Relaxed structures from a DFT study of these cases:
- the reaction AcOH → OAc* + H* (by O-H scission; AcOH = acetic acid) on a disordered RuO2 layer on Ru(0001), with 3.8 OH per nm² (a model of ruthenium's native oxide)
- the reaction OH* + AcOH → OAc* + H2O (AcOH = acetic acid) on a disordered RuO2 layer on Ru(0001), with 3.8 OH per nm² (a model of ruthenium's native oxide)
- acetic acid adsorbed on a disordered RuO2 layer on Ru(0001), with 3.8 OH per nm² (a model of ruthenium's native oxide)

They can include metastable forms and reference structures, such as a clean host or a free molecule. Learned potentials proposed many of the starting structures, and made any amorphous part.

A slab (C2H10O37Ru91, net moment 3.3 μB), relaxed in r2SCAN+rVV10 with the first 25 atoms held:
140
Lattice="13.485 0 0 -6.7425 11.6784 0 0 0 27.5" pbc="T T F"
Ru 1.348 0.779 6
Ru 4.045 0.779 6
Ru 6.742 0.779 6
Ru 9.44 0.779 6
Ru 12.136 0.779 6
Ru 0 3.114 6
Ru 2.697 3.114 6
Ru 5.394 3.114 6
Ru 8.091 3.114 6
Ru 10.788 3.114 6
Ru -1.348 5.45 6
Ru 1.348 5.45 6
Ru 4.045 5.45 6
Ru 6.742 5.45 6
Ru 9.44 5.45 6
Ru -2.697 7.786 6
Ru 0 7.786 6
Ru 2.697 7.786 6
Ru 5.394 7.786 6
Ru 8.091 7.786 6
Ru -4.045 10.121 6
Ru -1.348 10.121 6
Ru 1.348 10.121 6
Ru 4.045 10.121 6
Ru 6.742 10.121 6
Ru 5.385 1.561 8.03
Ru 1.337 3.899 8.026
Ru 4.033 3.902 8.039
Ru 9.433 3.878 8.014
Ru -2.68 6.225 8.022
Ru -0.018 6.244 8.033
Ru -4.043 8.544 8.04
Ru -1.348 8.567 8.047
Ru 1.356 8.571 8.046
Ru 6.744 8.556 8.016
Ru -5.372 10.92 8.034
Ru -2.701 10.892 8.034
Ru 0.006 1.539 8.069
Ru 8.098 1.549 8.065
Ru 10.782 1.546 8.075
Ru 2.666 1.566 8.075
Ru -1.36 3.897 8.058
Ru 6.745 3.882 8.06
Ru 2.73 6.238 8.054
Ru 5.411 6.207 8.073
Ru 8.073 6.236 8.053
Ru 4.071 8.589 8.066
Ru 0.006 10.892 8.065
Ru 2.712 10.887 8.101
Ru 5.393 10.914 8.062
Ru 9.436 5.419 10.034
Ru 1.345 5.532 10.03
Ru 6.681 0.755 10.11
Ru 4.033 0.873 10.102
Ru 5.386 3.09 10.105
Ru 8.094 3.058 10.114
Ru 10.743 3.095 10.061
Ru -0.034 3.191 10.077
Ru 2.599 3.172 10.138
Ru 6.773 5.358 10.147
Ru -2.692 7.737 10.087
Ru 5.428 7.694 10.139
Ru -0.014 7.8 10.112
Ru 2.776 7.796 10.107
Ru 8.17 7.777 10.123
Ru -3.985 10.062 10.099
Ru -1.305 10.132 10.142
Ru 6.83 10.26 10.052
Ru 1.308 0.841 10.233
Ru 12.163 0.811 10.179
Ru 9.43 0.851 10.199
Ru -1.303 5.442 10.169
Ru 4.102 5.456 10.161
Ru 1.247 10.02 10.181
Ru 4.263 10.051 10.276
O 2.617 10.788 11.378
O -0.588 4.29 11.772
O -2.743 9.878 11.82
O 8.856 2.169 11.946
O 6.568 0.571 12.029
O 3.985 1.327 11.975
O 9.495 5.123 11.951
O 1.188 6.116 11.995
O 5.7 7.393 12.039
O 2.234 3.492 12.106
O 8.461 7.641 12.12
O 2.971 7.993 12.074
O 11.91 1.09 12.206
Ru 6.844 8.918 12.227
O 5.121 9.947 12.181
O 1.302 1.033 12.27
Ru 4.105 3.294 12.339
O 6.873 4.802 12.284
Ru -3.909 11.517 12.336
O 4.149 5.31 12.4
Ru 6.545 11.347 12.356
Ru 6.837 2.471 12.457
Ru -3.008 8.033 12.632
Ru -2.149 5.511 12.71
Ru -0.271 7.538 12.668
Ru 1.725 9.45 12.776
Ru -0.843 10.423 12.757
O -5.378 10.255 12.908
Ru 0.856 4.575 13.152
Ru 2.659 6.478 13.249
O 10.973 3.667 13.258
Ru 8.244 5.865 13.256
Ru 5.784 5.997 13.484
O 5.318 2.754 13.559
O -1.451 8.708 13.598
Ru 12.053 2.113 13.796
Ru 9.293 2.78 13.759
O -0.546 5.854 13.781
O -3.395 6.535 13.824
O 1.282 7.862 13.841
O 0.655 10.594 13.848
O -2.445 11.276 13.859
O 0.117 3.034 14.044
H 4.57 0.497 14.101
H 7.704 0.767 14.121
O 3.279 10.129 14.088
O 7.628 1.74 14.232
O 8.426 4.288 14.334
O 7.139 7.057 14.315
O 12.884 0.276 14.422
O 4.275 6.991 14.444
O 2.269 4.935 14.603
H 0.229 0.413 14.898
O 10.546 1.94 14.874
H 6.327 4.153 15.008
O 5.648 4.845 14.996
H 5.078 11.057 15.237
H 4.222 6.516 15.287
C 3.437 10.032 15.314
H 1.826 5.258 15.398
H 1.675 8.898 15.751
O 4.481 10.562 15.886
C 2.508 9.363 16.265
H 3.069 8.629 16.845
H 2.145 10.115 16.968

A slab (H6O35Ru91, net moment 3.1 μB), relaxed in r2SCAN+rVV10 with the first 25 atoms held:
132
Lattice="13.485 0 0 -6.7425 11.6784 0 0 0 27.5" pbc="T T F"
Ru 1.348 0.779 6
Ru 4.045 0.779 6
Ru 6.742 0.779 6
Ru 9.44 0.779 6
Ru 12.136 0.779 6
Ru 0 3.114 6
Ru 2.697 3.114 6
Ru 5.394 3.114 6
Ru 8.091 3.114 6
Ru 10.788 3.114 6
Ru -1.348 5.45 6
Ru 1.348 5.45 6
Ru 4.045 5.45 6
Ru 6.742 5.45 6
Ru 9.44 5.45 6
Ru -2.697 7.786 6
Ru 0 7.786 6
Ru 2.697 7.786 6
Ru 5.394 7.786 6
Ru 8.091 7.786 6
Ru -4.045 10.121 6
Ru -1.348 10.121 6
Ru 1.348 10.121 6
Ru 4.045 10.121 6
Ru 6.742 10.121 6
Ru 5.386 1.56 8.03
Ru 1.338 3.899 8.025
Ru 4.035 3.901 8.04
Ru 9.433 3.878 8.014
Ru -2.68 6.225 8.022
Ru -0.018 6.245 8.034
Ru -4.043 8.545 8.041
Ru 1.354 8.567 8.037
Ru 6.743 8.558 8.016
Ru -5.371 10.917 8.037
Ru -2.7 10.889 8.038
Ru 0.005 1.537 8.07
Ru 8.098 1.548 8.067
Ru 10.782 1.544 8.074
Ru 2.666 1.565 8.074
Ru -1.36 3.895 8.058
Ru 6.746 3.881 8.061
Ru 2.73 6.236 8.053
Ru 5.411 6.207 8.073
Ru 8.074 6.237 8.054
Ru -1.346 8.57 8.051
Ru 4.072 8.59 8.065
Ru 0 10.894 8.06
Ru 2.715 10.888 8.102
Ru 5.394 10.913 8.067
Ru 9.438 5.42 10.033
Ru 1.345 5.528 10.029
Ru 6.683 0.755 10.113
Ru 4.034 0.872 10.1
Ru 5.385 3.089 10.106
Ru 8.097 3.059 10.116
Ru 10.742 3.093 10.059
Ru -0.032 3.19 10.076
Ru 2.602 3.17 10.137
Ru 6.774 5.359 10.147
Ru -2.688 7.738 10.088
Ru 5.43 7.696 10.14
Ru -0.016 7.798 10.114
Ru 2.777 7.793 10.1
Ru 8.166 7.783 10.126
Ru 1.252 10.027 10.149
Ru -3.989 10.064 10.102
Ru 6.83 10.25 10.061
Ru 1.308 0.832 10.226
Ru 12.165 0.81 10.186
Ru 9.432 0.851 10.202
Ru -1.301 5.439 10.166
Ru 4.102 5.454 10.159
Ru -1.299 10.128 10.157
Ru 4.259 10.05 10.281
O 2.613 10.769 11.383
O -0.581 4.28 11.769
O -2.714 9.893 11.818
O 6.572 0.574 12.038
O 3.989 1.314 11.975
O 8.868 2.185 11.951
O 9.501 5.129 11.951
O 1.191 6.101 11.996
O 5.699 7.39 12.039
O 2.243 3.477 12.106
O 8.462 7.663 12.121
O 2.992 7.967 12.072
O 11.893 1.095 12.208
Ru 6.825 8.925 12.248
O 5.085 9.957 12.226
O 1.298 1.021 12.26
Ru 4.114 3.275 12.343
O 6.883 4.8 12.286
Ru -3.913 11.509 12.342
O 4.159 5.292 12.399
Ru 6.526 11.354 12.372
Ru 6.848 2.472 12.46
Ru -2.991 8.048 12.63
Ru -2.151 5.516 12.708
Ru -0.271 7.506 12.68
Ru 1.699 9.381 12.673
Ru -0.8 10.443 12.787
O -5.394 10.26 12.917
Ru 0.866 4.564 13.151
O 10.987 3.68 13.272
Ru 8.248 5.877 13.252
Ru 2.667 6.456 13.251
Ru 5.79 5.99 13.483
O 5.329 2.747 13.563
O -1.43 8.712 13.595
Ru 12.063 2.109 13.806
Ru 9.311 2.799 13.768
O -0.541 5.84 13.784
O -3.39 6.549 13.817
O 1.305 7.838 13.823
O 0.769 10.568 13.797
O -2.444 11.268 13.862
O 0.123 3.029 14.042
H 4.552 0.487 14.131
H 7.742 0.782 14.136
O 7.647 1.753 14.235
O 8.435 4.304 14.334
O 7.134 7.067 14.308
O 12.907 0.309 14.373
O 4.281 6.996 14.413
O 2.275 4.922 14.603
H 0.257 0.452 14.839
O 10.557 1.955 14.88
H 6.38 4.173 15.013
O 5.669 4.833 14.987
H 4.227 6.627 15.307
H 1.845 5.247 15.405
